Relaxed structures from a DFT study of Ni substituting for Al at the asymmetric 35.4° grain boundary (1 -4 1)/(-11 -4 5) (Σ27) in CsCl-type NiAl

They can include metastable forms and reference structures, such as a clean host or a free molecule. Learned potentials proposed many of the starting structures, and made any amorphous part.

A form of the boundary (Al123Ni155), relaxed in r2SCAN:
278
Lattice="9.498 0 -0.0046 -4.3173 10.99 0.0096 -0.0388 4.7151 31.4577" pbc="T T T"
Al 0.839 1.844 0.015
Ni 5.585 1.846 0.013
Al 2.59 5.495 0
Ni 3.003 0.838 0.69
Al 7.77 0.802 0.722
Al -0.019 4.468 0.696
Ni 4.73 4.494 0.672
Ni -2.987 8.121 0.654
Al 1.751 8.135 0.653
Al -0.829 7.097 1.337
Ni 3.904 7.102 1.324
Ni -3.891 10.792 1.339
Ni 2.147 3.473 1.351
Al 6.881 3.487 1.354
Al 0.85 10.797 1.356
Ni 1.311 6.079 2.013
Al 6.058 6.093 2.006
Ni 3.022 9.741 2.031
Al -1.709 9.782 1.989
Ni -0.493 2.479 2.055
Al 4.294 2.464 2.085
Ni 6.412 1.49 2.598
Ni 0.49 8.746 2.65
Al 5.217 8.762 2.628
Al 1.647 1.442 2.69
Ni -1.304 5.035 2.743
Al 3.452 5.071 2.711
Ni -2.105 7.68 3.293
Al 2.599 7.678 3.338
Al 0.868 4.094 3.386
Ni 5.627 4.133 3.389
Ni 4.21 11.449 3.412
Ni -0.51 11.456 3.41
Ni 2.929 3.05 4.028
Al 0.029 6.678 4.047
Ni 4.76 6.669 4.006
Ni -3.055 10.45 3.955
Al 1.818 10.577 4.064
Al 7.673 2.842 4.205
Ni 3.957 9.218 4.545
Ni 0.437 2.123 4.639
Al -0.826 9.347 4.554
Ni 5.139 2.115 4.665
Ni 2.188 5.682 4.768
Al 6.93 5.692 4.751
Al 6.107 8.326 5.229
Ni 1.324 8.361 5.283
Al 4.279 4.534 5.434
Ni -0.423 4.585 5.359
Al 2.499 1.326 5.745
Al 4.878 11.188 5.81
Ni 0.251 11.062 5.901
Ni -1.27 7.358 5.968
Ni 1.647 3.569 6.138
Ni 6.403 3.779 6.109
Al 3.526 7.316 6.075
Ni -2.204 10.075 6.285
Ni 2.709 10.189 6.282
Al 6.54 1.488 6.456
Al 0.894 6.42 6.791
Ni 5.925 6.552 6.873
Ni 8.844 2.531 7.013
Ni 4.209 2.592 7.068
Ni 4.898 9.092 7.08
Al -0.03 9.069 7.2
Ni 2.899 5.13 7.259
Al 7.88 4.997 7.375
Ni -3.484 11.258 7.907
Ni 1.337 10.999 8.095
Al 5.134 4.702 8.235
Al 2.62 8.944 8.198
Ni -1.096 11.467 8.21
Ni -2.261 8.995 8.276
Al 1.765 2.518 8.392
Ni 0.546 4.657 8.356
Ni -0.928 6.996 8.404
Ni 3.94 6.983 8.434
Ni 6.41 2.615 8.592
Al 3.658 11.514 8.568
Ni 1.336 7.3 9.285
Al 6.095 7.269 9.312
Ni -0.043 9.479 9.442
Ni 4.887 9.454 9.394
Al 8.592 3.103 9.543
Ni 3.832 3.157 9.56
Al 2.576 5.261 9.578
Ni 7.218 5.151 9.651
Al 0.587 12.01 10.021
Ni -3.983 12.062 10.092
Al -2.388 10.213 10.222
Ni 2.212 10.044 10.308
Al -0.073 5.736 10.53
Ni -1.422 7.881 10.617
Al 3.437 7.86 10.565
Ni 1.227 3.542 10.726
Ni 4.722 5.684 10.671
Al 5.937 3.543 10.826
Ni -1.707 12.48 10.936
Ni 2.959 12.499 10.96
Al 0.836 8.341 11.524
Al 4.313 10.456 11.451
Ni 5.628 8.349 11.646
Ni -0.421 10.456 11.63
Ni 2.1 6.186 11.784
Al 6.855 6.189 11.817
Al 3.375 3.982 11.883
Ni 8.148 4.058 11.904
Al -0.041 2.001 12.208
Ni 4.712 1.952 12.273
Ni -3.012 10.941 12.512
Al 1.754 10.915 12.529
Al -1.746 8.809 12.787
Ni 3.01 8.819 12.752
Ni -0.452 6.667 12.867
Al 4.277 6.672 12.909
Al 0.801 4.535 13.03
Ni 5.515 4.531 13.061
Ni 2.117 2.436 13.26
Al 6.87 2.459 13.294
Al -0.896 11.396 13.697
Ni 3.886 11.396 13.676
Ni 0.447 9.284 13.87
Al 5.174 9.298 13.878
Al 1.694 7.154 14.02
Ni 6.422 7.163 14.047
Ni 2.949 5.006 14.159
Al 7.712 5.029 14.181
Ni 9.005 2.936 14.427
Al 4.261 2.933 14.47
Al -3.465 11.852 14.765
Ni 1.306 11.861 14.761
Ni -2.165 9.749 15.031
Al 2.595 9.758 15.013
Al -0.881 7.621 15.147
Ni 3.855 7.631 15.177
Ni 0.371 5.489 15.28
Al 5.113 5.5 15.333
Al 1.681 3.391 15.543
Ni 6.435 3.416 15.535
Ni -1.308 12.311 15.92
Al 3.445 12.336 15.912
Al 0.014 10.226 16.122
Ni 4.756 10.238 16.175
Ni 1.272 8.096 16.277
Al 6.008 8.105 16.307
Al 2.531 5.968 16.441
Ni 7.292 5.978 16.423
Ni 3.821 3.865 16.694
Al 8.592 3.875 16.689
Ni -3.879 12.791 17.028
Al 0.866 12.794 16.985
Al -2.585 10.697 17.273
Ni 2.178 10.72 17.296
Ni -1.296 8.564 17.407
Al 3.433 8.572 17.434
Al -0.047 6.429 17.576
Ni 4.68 6.443 17.585
Ni 1.24 4.33 17.778
Al 6.023 4.33 17.758
Al -1.744 13.268 18.16
Ni 3.01 13.29 18.195
Ni -0.388 11.195 18.393
Al 4.325 11.192 18.425
Al 0.85 9.054 18.546
Ni 5.578 9.059 18.588
Ni 2.117 6.907 18.703
Al 6.873 6.918 18.667
Al 3.372 4.811 18.925
Ni 8.138 4.786 18.943
Al 5.167 13.726 19.246
Ni 0.415 13.775 19.182
Al -1.729 9.537 19.637
Ni -3.021 11.668 19.551
Al 1.751 11.744 19.572
Ni 3.026 9.541 19.67
Ni 5.548 5.27 19.824
Ni -0.501 7.378 19.808
Al 4.29 7.385 19.93
Al 0.814 5.27 20.004
Ni 2.168 3.227 20.494
Ni 6.834 3.246 20.519
Al -0.811 12.184 20.628
Ni 3.9 12.185 20.729
Ni 6.549 7.846 20.838
Ni 0.405 10.043 20.784
Al 1.69 7.866 20.89
Al 5.2 9.99 20.925
Ni 2.915 5.683 21.147
Al 7.515 5.514 21.232
Al 4.54 3.717 21.434
Ni 9.11 3.664 21.362
Ni -2.092 10.576 21.803
Al 2.551 10.466 21.877
Al -3.465 12.624 21.912
Ni 1.294 12.57 21.894
Ni 5.169 6.247 22.013
Ni 0.24 6.272 22.06
Al -0.969 8.457 22.143
Ni 3.791 8.426 22.17
Al 1.468 4.213 22.887
Ni -1.284 13.112 22.863
Ni 1.187 8.743 23.021
Ni 6.055 8.731 23.051
Ni 4.581 11.069 23.098
Al 3.361 13.208 23.063
Ni 6.222 4.26 23.244
Ni 7.388 6.731 23.179
Al -0.007 11.025 23.219
Al 2.506 6.783 23.256
Ni 3.789 4.727 23.359
Ni 8.611 4.469 23.548
Al -2.754 10.729 24.08
Ni 2.227 10.597 24.195
Al 5.156 6.657 24.254
Ni 0.229 6.635 24.375
Ni 0.918 13.135 24.387
Ni -3.717 13.196 24.442
Ni -0.799 9.174 24.581
Al 4.232 9.307 24.664
Al -1.413 14.239 24.998
Ni 2.418 5.538 25.173
Ni 7.331 5.652 25.17
Ni -1.277 11.947 25.345
Ni 3.48 12.157 25.316
Al 1.6 8.41 25.379
Ni 6.396 8.368 25.487
Al 0.249 4.538 25.644
Ni 4.876 4.665 25.554
Al 2.628 14.401 25.71
Al 0.848 11.193 26.02
Ni 5.549 11.142 26.096
Al -0.98 7.401 26.226
Ni 3.803 7.365 26.171
Al -1.803 10.034 26.703
Ni 2.938 10.044 26.686
Ni -0.013 13.611 26.79
Ni 4.689 13.604 26.815
Al 5.953 6.379 26.901
Ni 1.169 6.509 26.91
Al -2.547 12.885 27.25
Al 3.309 5.149 27.391
Al 5.097 9.048 27.408
Ni 0.366 9.057 27.448
Ni 2.197 12.677 27.426
Ni 8.182 5.276 27.5
Ni 0.917 4.278 28.042
Ni 5.636 4.271 28.044
Al 2.527 8.049 28.117
Ni -0.5 11.593 28.065
Al 4.258 11.632 28.069
Ni 7.232 8.046 28.162
Al 1.674 10.655 28.743
Ni 6.431 10.691 28.711
Al -0.09 6.964 28.826
Ni 4.636 6.98 28.805
Al 3.479 14.285 28.764
Ni -1.285 14.236 28.856
Ni 2.104 5.985 29.423
Al -0.931 9.633 29.448
Ni 3.816 9.647 29.441
Ni 5.62 13.248 29.4
Al 0.833 13.262 29.37
Al 6.835 5.945 29.466
Al 4.276 4.929 30.099
Ni 9.018 4.934 30.115
Ni 1.222 8.625 30.13
Al 5.956 8.629 30.118
Al -1.754 12.239 30.1
Ni 2.979 12.253 30.103
Al -2.643 14.924 30.733
Al 3.375 7.591 30.801
Ni 8.113 7.605 30.8
Ni 0.397 11.232 30.783
Al 5.145 11.258 30.759
Ni 2.123 14.889 30.765
Ni -0.458 13.881 31.441
Al 4.288 13.882 31.44
Ni -2.197 10.21 31.458

A form of the boundary (Al123Ni155), relaxed in r2SCAN:
278
Lattice="9.498 0 -0.0034 -4.3173 10.99 0.0039 -0.0452 4.7345 31.4553" pbc="T T T"
Al 0.838 1.844 0.015
Ni 5.585 1.846 0.014
Ni -2.159 5.495 0
Al 2.59 5.495 0
Ni 3.003 0.837 0.69
Al 7.77 0.802 0.722
Al -0.019 4.468 0.696
Ni 4.73 4.495 0.671
Ni -2.987 8.121 0.654
Al 1.751 8.136 0.653
Al -0.829 7.097 1.337
Ni 3.904 7.102 1.323
Ni -3.891 10.792 1.34
Ni 2.147 3.473 1.351
Al 6.881 3.487 1.354
Al 0.85 10.797 1.356
Ni 1.311 6.079 2.013
Al 6.058 6.094 2.006
Ni 3.023 9.741 2.031
Al -1.709 9.781 1.989
Ni -0.493 2.479 2.055
Al 4.295 2.465 2.085
Ni 6.412 1.49 2.599
Ni 0.491 8.746 2.65
Al 5.217 8.762 2.629
Al 1.647 1.441 2.69
Ni -1.304 5.035 2.745
Al 3.453 5.071 2.711
Ni -2.105 7.68 3.294
Al 2.6 7.678 3.338
Al 0.869 4.094 3.386
Ni 5.628 4.134 3.391
Ni 4.21 11.448 3.413
Ni -0.509 11.456 3.41
Ni 2.928 3.049 4.027
Al 0.031 6.678 4.046
Ni 4.76 6.669 4.005
Ni -3.055 10.449 3.955
Al 1.818 10.577 4.064
Al 7.674 2.843 4.205
Ni 3.958 9.216 4.546
Ni 0.438 2.123 4.639
Al -0.825 9.347 4.554
Ni 5.139 2.116 4.665
Ni 2.19 5.683 4.769
Al 6.93 5.694 4.754
Al 6.107 8.325 5.23
Ni 1.325 8.361 5.285
Al 4.277 4.531 5.433
Ni -0.422 4.585 5.358
Al 2.5 1.326 5.744
Al 4.878 11.189 5.81
Ni 0.251 11.062 5.9
Ni -1.266 7.359 5.966
Ni 1.647 3.569 6.138
Ni 6.403 3.78 6.109
Al 3.531 7.314 6.076
Ni -2.204 10.075 6.284
Ni 2.709 10.19 6.281
Al 6.54 1.489 6.456
Al 0.896 6.42 6.792
Ni 5.942 6.563 6.889
Ni 8.845 2.531 7.013
Ni 4.209 2.592 7.069
Ni 4.898 9.093 7.08
Al -0.029 9.07 7.201
Ni 2.9 5.129 7.26
Al 7.883 4.992 7.376
Ni -3.485 11.259 7.907
Ni 1.337 11 8.095
Al 5.134 4.705 8.234
Al 2.62 8.944 8.197
Ni -1.096 11.466 8.209
Ni -2.263 8.995 8.275
Al 1.765 2.518 8.392
Ni 0.548 4.657 8.356
Ni -0.931 6.995 8.402
Ni 3.941 6.985 8.434
Ni 6.411 2.618 8.591
Al 3.658 11.515 8.568
Ni 1.333 7.304 9.285
Al 6.093 7.275 9.32
Ni -0.044 9.482 9.442
Ni 4.885 9.457 9.395
Al 8.591 3.105 9.544
Ni 3.831 3.161 9.56
Al 2.575 5.265 9.578
Ni 7.215 5.154 9.65
Al 0.586 12.013 10.019
Ni -3.984 12.064 10.092
Al -2.389 10.214 10.221
Ni 2.211 10.045 10.307
Al -0.075 5.738 10.529
Ni -1.421 7.882 10.617
Al 3.435 7.862 10.565
Ni 1.226 3.544 10.726
Ni 4.72 5.686 10.672
Al 5.936 3.545 10.825
Ni -1.708 12.482 10.934
Ni 2.957 12.502 10.96
Al 0.836 8.344 11.525
Al 4.311 10.459 11.451
Ni 5.627 8.352 11.648
Ni -0.422 10.459 11.63
Ni 2.099 6.188 11.784
Al 6.854 6.192 11.818
Al 3.374 3.984 11.882
Ni 8.146 4.061 11.903
Al -0.042 2.003 12.208
Ni 4.711 1.954 12.272
Ni -3.012 10.943 12.511
Al 1.753 10.918 12.529
Al -1.747 8.811 12.787
Ni 3.009 8.822 12.752
Ni -0.452 6.669 12.866
Al 4.276 6.674 12.909
Al 0.8 4.537 13.029
Ni 5.514 4.533 13.061
Ni 2.116 2.438 13.259
Al 6.869 2.461 13.294
Al -0.898 11.399 13.697
Ni 3.885 11.399 13.676
Ni 0.446 9.286 13.87
Al 5.172 9.301 13.879
Al 1.693 7.157 14.02
Ni 6.421 7.166 14.048
Ni 2.948 5.008 14.159
Al 7.711 5.032 14.181
Ni 9.004 2.938 14.427
Al 4.259 2.935 14.469
Al -3.466 11.854 14.765
Ni 1.304 11.864 14.761
Ni -2.166 9.751 15.031
Al 2.594 9.761 15.014
Al -0.882 7.623 15.147
Ni 3.854 7.633 15.177
Ni 0.369 5.491 15.279
Al 5.112 5.503 15.333
Al 1.68 3.393 15.542
Ni 6.433 3.418 15.534
Ni -1.309 12.313 15.92
Al 3.444 12.338 15.912
Al 0.013 10.229 16.122
Ni 4.755 10.241 16.175
Ni 1.27 8.098 16.277
Al 6.006 8.108 16.307
Al 2.53 5.971 16.441
Ni 7.291 5.98 16.423
Ni 3.82 3.868 16.694
Al 8.59 3.877 16.69
Ni -3.88 12.793 17.027
Al 0.865 12.797 16.985
Al -2.587 10.7 17.273
Ni 2.176 10.723 17.296
Ni -1.297 8.566 17.407
Al 3.431 8.575 17.434
Al -0.048 6.431 17.576
Ni 4.678 6.445 17.585
Ni 1.239 4.332 17.778
Al 6.022 4.333 17.757
Al -1.745 13.27 18.16
Ni 3.009 13.293 18.195
Ni -0.39 11.198 18.393
Al 4.324 11.195 18.425
Al 0.848 9.057 18.545
Ni 5.576 9.062 18.588
Ni 2.115 6.91 18.702
Al 6.871 6.92 18.667
Al 3.371 4.814 18.926
Ni 8.137 4.788 18.943
Al 5.166 13.728 19.246
Ni 0.414 13.778 19.182
Al -1.73 9.54 19.637
Ni -3.022 11.67 19.551
Al 1.75 11.747 19.572
Ni 3.025 9.543 19.67
Ni 5.547 5.272 19.824
Ni -0.502 7.379 19.807
Al 4.288 7.387 19.93
Al 0.813 5.273 20.003
Ni 2.167 3.23 20.495
Ni 6.832 3.249 20.52
Al -0.812 12.186 20.629
Ni 3.898 12.188 20.728
Ni 6.545 7.849 20.837
Ni 0.404 10.046 20.783
Al 1.689 7.869 20.89
Al 5.199 9.994 20.926
Ni 2.913 5.686 21.147
Al 7.513 5.518 21.233
Al 4.538 3.719 21.435
Ni 9.108 3.668 21.362
Ni -2.091 10.577 21.804
Al 2.55 10.467 21.876
Al -3.467 12.626 21.91
Ni 1.293 12.571 21.895
Ni 5.168 6.249 22.012
Ni 0.239 6.274 22.06
Al -0.969 8.457 22.134
Ni 3.792 8.427 22.169
Al 1.467 4.216 22.887
Ni -1.286 13.114 22.863
Ni 1.183 8.747 23.02
Ni 6.055 8.736 23.052
Ni 4.576 11.075 23.098
Al 3.359 13.214 23.062
Ni 6.221 4.265 23.245
Ni 7.387 6.737 23.179
Al -0.009 11.027 23.221
Al 2.504 6.787 23.257
Ni 3.787 4.731 23.359
Ni 8.609 4.473 23.548
Al -2.759 10.739 24.078
Ni 2.224 10.603 24.194
Al 5.154 6.662 24.253
Ni 0.227 6.638 24.375
Ni 0.915 13.14 24.385
Ni -3.721 13.201 24.441
Ni -0.818 9.169 24.565
Al 4.228 9.311 24.662
Al -1.416 14.243 24.999
Ni 2.415 5.541 25.173
Ni 7.328 5.656 25.17
Ni -1.278 11.952 25.346
Ni 3.477 12.163 25.316
Al 1.593 8.417 25.378
Ni 6.39 8.372 25.488
Al 0.246 4.543 25.645
Ni 4.873 4.669 25.554
Al 2.624 14.405 25.71
Al 0.847 11.201 26.021
Ni 5.546 11.146 26.096
Al -0.983 7.406 26.224
Ni 3.799 7.37 26.17
Al -1.805 10.037 26.7
Ni 2.934 10.049 26.685
Ni -0.015 13.616 26.79
Ni 4.687 13.609 26.815
Al 5.95 6.384 26.9
Ni 1.166 6.515 26.908
Al -2.549 12.889 27.249
Al 3.306 5.155 27.391
Ni 0.364 9.062 27.449
Al 5.094 9.053 27.408
Ni 2.196 12.683 27.427
Ni 8.179 5.282 27.5
Ni 0.914 4.283 28.041
Ni 5.634 4.276 28.044
Al 2.524 8.053 28.116
Ni -0.504 11.597 28.064
Al 4.256 11.637 28.068
Ni 7.229 8.052 28.161
Al 1.672 10.66 28.743
Ni 6.429 10.696 28.71
Al -0.093 6.969 28.826
Ni 4.633 6.985 28.804
Al 3.477 14.29 28.764
Ni -1.288 14.241 28.856
Ni 2.102 5.99 29.423
Al -0.934 9.638 29.448
Ni 3.813 9.652 29.441
Al 0.83 13.267 29.369
Ni 5.618 13.253 29.399
Al 6.833 5.95 29.465
Al 4.274 4.934 30.099
Ni 9.016 4.94 30.115
Ni 1.22 8.629 30.131
Al 5.953 8.634 30.117
Al -1.757 12.244 30.1
Ni 2.977 12.258 30.103
Al -2.645 14.929 30.732
Al 3.373 7.596 30.801
Ni 8.111 7.61 30.8
Ni 0.394 11.237 30.783
Al 5.143 11.263 30.758
Ni 2.121 14.894 30.764
Ni -0.461 13.885 31.441
Al 4.286 13.887 31.439

A form of the boundary (Al123Ni155), relaxed in r2SCAN:
278
Lattice="9.498 0 -0.0019 -4.3173 10.99 0.0034 -0.1439 4.7274 31.4119" pbc="T T T"
Ni 5.575 1.844 0.01
Ni -2.159 5.495 0
Al 2.59 5.495 0
Al 4.369 9.136 0.063
Ni -2.948 8.084 0.601
Ni 3.003 0.824 0.677
Al 7.745 0.828 0.669
Al -0.016 4.49 0.687
Ni 4.724 4.49 0.694
Al 1.748 8.138 0.652
Ni 2.127 3.472 1.326
Al -0.821 7.1 1.322
Ni 3.89 7.089 1.324
Ni -3.887 10.821 1.315
Al 6.859 3.501 1.37
Al 0.832 10.802 1.367
Ni -0.512 2.502 2.043
Ni 1.298 6.095 2.019
Al 6.031 6.146 2.018
Al -1.786 9.746 2.024
Ni 2.989 9.793 2.039
Al 4.289 2.449 2.091
Al 1.668 1.476 2.647
Ni 6.451 1.472 2.63
Ni 5.256 8.72 2.603
Ni -1.312 5.066 2.727
Al 3.421 5.066 2.703
Ni 0.465 8.752 2.654
Ni -2.076 7.662 3.283
Al 2.641 7.708 3.293
Al 4.286 11.416 3.301
Al 0.839 4.106 3.385
Ni 5.59 4.128 3.379
Ni -0.565 11.428 3.409
Ni 2.896 3.059 4.008
Ni 4.721 6.643 4.01
Ni -3.063 10.528 3.988
Al 0.008 6.707 4.073
Al 1.704 10.566 4.079
Al 7.639 2.964 4.212
Ni 3.944 9.319 4.492
Ni 0.37 2.108 4.609
Al -0.799 9.295 4.631
Ni 5.09 2.102 4.662
Ni 2.137 5.707 4.749
Al 6.913 5.687 4.726
Al 6.058 8.368 5.108
Ni 1.439 8.375 5.21
Al 4.215 4.529 5.432
Ni -0.405 4.623 5.398
Al 2.471 1.311 5.702
Ni 0.197 11.061 5.917
Al 4.922 11.189 5.923
Ni -1.413 7.342 6.011
Al 3.5 7.326 6.03
Ni 1.647 3.557 6.111
Ni 6.325 3.793 6.106
Ni -2.211 10.063 6.299
Ni 2.71 10.237 6.269
Al 6.512 1.507 6.437
Ni 5.739 6.483 6.721
Al 0.839 6.547 6.771
Ni 8.808 2.543 7.008
Ni 4.156 2.553 7.094
Ni 0.05 8.968 7.128
Ni 4.892 9.024 7.051
Ni 2.835 5.193 7.228
Al 7.796 5.007 7.368
Ni 1.229 10.994 8.041
Ni -3.484 11.183 7.979
Al 2.479 8.894 8.083
Al 5.073 4.699 8.241
Al 1.711 2.535 8.321
Ni 0.507 4.684 8.294
Ni -2.184 9.004 8.263
Ni -0.955 6.97 8.402
Ni 3.889 6.997 8.43
Ni 6.4 2.649 8.572
Ni -1.147 11.476 8.569
Al 3.594 11.496 8.559
Ni 1.331 7.165 9.192
Al 6.08 7.27 9.209
Al 0.004 9.306 9.407
Ni 4.737 9.388 9.35
Al 8.584 3.121 9.524
Ni 3.811 3.062 9.596
Al 2.577 5.178 9.555
Ni 7.208 5.169 9.657
Al 0.777 12.057 10.021
Ni -4.008 12.058 10.095
Ni 2.212 10.059 10.239
Al -2.626 10.03 10.265
Al -0.09 5.763 10.533
Ni 4.692 5.719 10.647
Ni -1.465 7.85 10.614
Al 3.268 7.851 10.56
Ni 1.206 3.545 10.736
Al 5.921 3.576 10.831
Al -1.777 12.49 10.992
Ni 2.985 12.523 10.984
Al 4.28 10.439 11.427
Ni 0.852 8.288 11.514
Ni -0.498 10.442 11.47
Ni 5.541 8.292 11.609
Ni 2.062 6.11 11.75
Al 6.801 6.172 11.813
Al 3.364 4.044 11.921
Ni 8.13 4.062 11.896
Al -0.08 2.002 12.225
Ni 4.66 1.971 12.243
Ni -3.053 10.922 12.505
Al 1.679 10.867 12.455
Al -1.767 8.793 12.743
Ni 2.989 8.834 12.748
Ni -0.507 6.658 12.839
Al 4.219 6.663 12.903
Al 0.764 4.535 13.038
Ni 5.485 4.535 13.088
Ni 2.08 2.458 13.305
Al 6.834 2.459 13.285
Al -0.929 11.377 13.647
Ni 3.82 11.38 13.627
Ni 0.395 9.281 13.81
Al 5.12 9.275 13.85
Al 1.634 7.173 13.936
Ni 6.379 7.158 14.03
Ni 2.904 5.026 14.186
Al 7.681 5.04 14.18
Ni 8.967 2.938 14.421
Al 4.219 2.937 14.468
Al -3.523 11.843 14.74
Ni 1.253 11.85 14.704
Ni -2.228 9.739 14.975
Al 2.54 9.749 14.978
Al -0.927 7.626 15.123
Ni 3.791 7.63 15.164
Ni 0.338 5.514 15.268
Al 5.073 5.514 15.348
Ni 6.395 3.417 15.527
Al 1.633 3.403 15.556
Ni -1.365 12.308 15.883
Al 3.397 12.322 15.854
Al -0.043 10.21 16.063
Ni 4.692 10.21 16.143
Ni 1.239 8.095 16.246
Al 5.958 8.098 16.287
Al 2.49 5.976 16.433
Ni 7.258 5.986 16.436
Ni 3.777 3.874 16.707
Al 8.554 3.882 16.67
Al 0.812 12.788 16.942
Ni -3.936 12.787 16.99
Al -2.65 10.685 17.231
Ni 2.126 10.699 17.224
Ni -1.349 8.566 17.38
Al 3.396 8.552 17.475
Ni 4.635 6.443 17.601
Al -0.09 6.45 17.561
Ni 1.211 4.344 17.784
Al 5.959 4.348 17.764
Al -1.803 13.266 18.125
Ni 2.951 13.267 18.106
Ni -0.455 11.19 18.323
Al 4.267 11.19 18.372
Al 0.811 9.062 18.508
Ni 5.538 9.067 18.572
Ni 2.042 6.891 18.663
Al 6.798 6.932 18.668
Ni 8.084 4.803 18.906
Al 3.351 4.858 18.956
Al 5.111 13.723 19.186
Ni 0.37 13.754 19.168
Ni -3.099 11.663 19.514
Al 1.666 11.68 19.49
Al -1.77 9.553 19.598
Ni 2.969 9.615 19.66
Ni -0.51 7.432 19.802
Ni 5.529 5.283 19.941
Ni 4.179 7.436 19.896
Al 0.751 5.285 19.984
Ni 2.046 3.202 20.427
Al 6.808 3.235 20.419
Al -0.89 12.148 20.58
Ni 3.824 12.18 20.675
Ni 6.496 7.875 20.796
Ni 0.339 10.006 20.764
Al 1.763 7.874 20.85
Al 5.121 9.962 20.878
Al 7.656 5.695 21.145
Ni 2.818 5.665 21.172
Ni 9.039 3.667 21.316
Al 4.253 3.667 21.39
Ni -2.178 10.556 21.754
Ni 1.219 12.663 21.814
Al 2.454 10.547 21.856
Al -3.554 12.604 21.887
Al 5.027 6.419 22.004
Ni 0.293 6.337 22.061
Al -1.05 8.455 22.202
Ni 3.699 8.56 22.219
Ni 6.178 4.249 22.842
Ni -1.37 13.075 22.839
Al 1.437 4.229 22.852
Ni 1.141 8.727 22.981
Ni 5.985 8.754 23.009
Ni 7.215 6.72 23.147
Ni 4.523 11.041 23.116
Al 3.319 13.19 23.09
Al -0.042 11.026 23.17
Al 2.551 6.831 23.328
Ni 8.515 4.542 23.432
Ni 3.801 4.731 23.37
Al -2.765 10.718 24.043
Ni 2.196 10.532 24.183
Ni 4.98 6.757 24.282
Ni 0.875 13.171 24.316
Ni 0.138 6.7 24.36
Ni -3.778 13.182 24.403
Al 4.192 9.178 24.64
Ni -0.708 9.242 24.689
Al -1.482 14.218 24.974
Ni 2.32 5.488 25.142
Ni 7.242 5.662 25.112
Ni -1.294 11.932 25.305
Ni 3.383 12.168 25.3
Al 1.531 8.399 25.381
Ni 6.443 8.382 25.4
Al 0.109 4.536 25.487
Ni 4.833 4.664 25.494
Al 2.56 14.413 25.708
Ni 5.435 11.102 26.012
Al 0.816 11.196 25.979
Ni 3.592 7.35 26.201
Al -1.027 7.357 26.302
Al -1.883 10.038 26.685
Ni 2.893 10.018 26.662
Ni -0.059 13.623 26.749
Al 5.83 6.43 26.78
Ni 4.66 13.616 26.802
Ni 1.086 6.405 26.919
Al -2.609 12.76 27.199
Al 3.327 5.159 27.332
Al 5.022 9.018 27.338
Ni 8.094 5.197 27.422
Ni 0.31 9.082 27.401
Ni 2.135 12.666 27.403
Ni 5.595 4.296 28.002
Ni -0.559 11.596 28.032
Al 4.192 11.619 28.026
Al 0.745 4.309 28.11
Al 2.389 8.017 28.118
Ni 7.107 8.063 28.128
Al 1.61 10.659 28.708
Ni 6.343 10.658 28.684
Ni -0.226 7.004 28.808
Ni 4.566 6.972 28.757
Al 3.363 14.248 28.764
Ni -1.42 14.253 28.781
Al 0.741 13.276 29.32
Ni 2.041 5.931 29.372
Al 6.817 5.979 29.387
Al -1 9.579 29.393
Ni 3.732 9.63 29.392
Ni 5.542 13.223 29.367
Al 4.199 4.923 30.044
Al -1.829 12.224 30.041
Ni 8.917 4.904 30.096
Ni 1.14 8.636 30.087
Al 5.852 8.624 30.089
Ni 2.904 12.253 30.084
Ni 0.307 11.235 30.717
Al 5.046 11.235 30.723
Al -2.715 14.896 30.742
Ni 2.028 14.901 30.733
Al 3.282 7.587 30.759
Ni 7.979 7.641 30.81
Al 0.661 6.589 31.347
Ni -0.545 13.881 31.401
